Relaxed surfaces of ScTaN2 (P63/mmc)

Miller indices refer to the conventional cell with roughly a = 3.1 Å, c = 10.6 Å. A slab's termination, or an adsorbate's site, needn't be the most stable one. Unless it was free, the lattice is the bulk crystal's, which may come from another functional.

A (10-10) slab (16 N, 8 Sc and 8 Ta atoms), relaxed in r2SCAN:
32
Lattice="3.0578 0 0 0 10.5906 0 0 0 26.3753" pbc="T T F"
Ta 1.529 7.943 7.695
N 0 6.599 8.328
N 0 9.287 8.328
Sc 1.529 5.311 9.225
Sc 1.529 10.575 9.225
N 0 1.297 10.095
N 0 3.998 10.095
Ta 0 7.943 10.159
Ta 1.529 2.648 10.924
N 1.529 6.603 10.994
N 1.529 9.283 10.994
Sc 0 0.001 11.864
Sc 0 5.294 11.864
N 1.529 1.323 12.715
N 1.529 3.972 12.715
Ta 1.529 7.943 12.795
Ta 0 2.648 13.58
N 0 6.619 13.661
N 0 9.267 13.661
Sc 1.529 5.297 14.511
Sc 1.529 10.589 14.511
N 0 1.307 15.381
N 0 3.988 15.381
Ta 0 7.943 15.452
Ta 1.529 2.648 16.216
N 1.529 6.592 16.281
N 1.529 9.294 16.281
Sc 0 0.016 17.151
Sc 0 5.28 17.151
N 1.529 1.303 18.048
N 1.529 3.992 18.048
Ta 0 2.648 18.68

A (20-21) slab (32 N, 16 Sc and 16 Ta atoms), relaxed in r2SCAN with the first 28 atoms held:
64
Lattice="3.0578 0 0 1.5289 21.3462 0 0 0 27.2162" pbc="T T F"
N 1.529 19.166 11.392
Ta 1.529 7.115 11.664
Sc 3.058 15.106 11.774
Ta 3.058 1.751 11.883
N 1.529 11.047 12.156
N 3.058 5.683 12.375
Sc 3.058 20.361 12.431
N 1.529 13.692 12.486
N 3.058 8.328 12.705
Ta 1.529 17.624 12.978
Sc 1.529 4.269 13.087
Ta 3.058 12.26 13.197
N 3.058 0.209 13.469
Sc 1.529 9.523 13.744
N 3.058 16.192 13.688
N 3.058 2.855 13.8
N 3.058 18.837 14.019
Ta 3.058 6.787 14.292
Sc 1.529 14.778 14.401
Ta 1.529 1.423 14.511
N 3.058 10.718 14.783
N 1.529 5.354 15.002
N 3.058 13.364 15.114
Sc 1.529 20.032 15.058
N 1.529 8 15.333
Ta 3.058 17.295 15.606
Sc 3.058 3.94 15.715
Ta 1.529 11.931 15.825
N 3.058 8.781 7.738
Ta 1.529 18.255 7.953
Sc 1.529 10.035 8.418
N 3.058 16.838 8.413
N 3.058 19.513 8.751
Ta 3.058 7.505 9.159
Sc 1.529 15.437 9.152
N 3.058 11.338 9.53
N 1.529 6.023 9.639
Sc 1.529 20.677 9.815
N 3.058 14.03 9.862
N 1.529 8.666 10.12
Ta 3.058 17.945 10.388
Sc 3.058 4.646 10.453
Ta 1.529 12.577 10.518
N 1.529 0.518 10.866
Sc 3.058 9.877 11.12
N 1.529 16.508 11.05
N 1.529 3.207 11.191
N 3.058 21.218 16.103
N 1.529 15.857 16.287
N 1.529 2.545 16.441
Sc 3.058 9.149 16.501
N 1.529 18.527 16.625
Ta 1.529 6.367 16.815
Sc 3.058 14.452 17.01
Ta 3.058 1.103 17.102
N 1.529 10.419 17.462
N 3.058 5.057 17.65
Sc 3.058 19.713 17.673
N 1.529 13.08 17.783
Sc 1.529 3.634 18.349
Ta 3.058 11.671 18.25
N 1.529 20.883 18.742
N 3.058 2.208 19.078
Ta 1.529 0.794 19.535

A (10-11) slab (16 N, 8 Sc and 8 Ta atoms), relaxed in r2SCAN with the first 15 atoms held:
32
Lattice="3.0578 0 0 1.5289 10.9167 0 0 0 26.1374" pbc="T T F"
Ta 3.058 0.856 10.98
Sc 3.058 8.99 11.194
Ta 1.529 6.207 11.408
N 3.058 4.699 11.941
N 1.529 10.051 12.37
Sc 1.529 3.21 12.479
N 3.058 7.286 12.588
N 3.058 1.721 13.016
Ta 1.529 0.213 13.549
Sc 1.529 8.347 13.763
Ta 3.058 5.564 13.977
N 1.529 4.057 14.51
N 3.058 9.408 14.939
Sc 3.058 2.568 15.048
N 1.529 6.644 15.157
N 3.058 8.35 7.72
Sc 1.529 9.512 8.551
Ta 3.058 6.9 8.964
N 1.529 5.37 9.263
N 3.058 10.656 9.83
Sc 3.058 3.899 9.91
N 1.529 7.93 10.059
N 1.529 2.391 10.468
N 1.529 1.102 15.603
Ta 1.529 10.505 16.082
Ta 1.529 4.855 16.429
Sc 3.058 7.651 16.447
N 3.058 3.457 17.099
N 1.529 8.802 17.549
Sc 1.529 1.966 17.622
N 3.058 0.478 18.189
Ta 3.058 9.948 18.471

A (0001) slab (8 N, 4 Sc and 4 Ta atoms), relaxed in r2SCAN:
16
Lattice="3.0578 0 0 0 5.2963 0 0 0 25.4906" pbc="T T F"
Sc 0 0.079 7.738
N 1.529 4.444 8.763
N 0 1.731 8.869
Ta 1.529 0.913 10.132
Ta 0 3.492 10.055
N 1.529 4.398 11.414
N 0 1.783 11.453
Sc 0 5.282 12.718
Sc 1.529 2.663 12.773
N 1.529 0.866 14.038
N 0 3.547 14.076
Ta 0 1.735 15.359
Ta 1.529 4.453 15.435
N 1.529 0.917 16.621
N 0 3.501 16.728
Sc 1.529 2.569 17.752
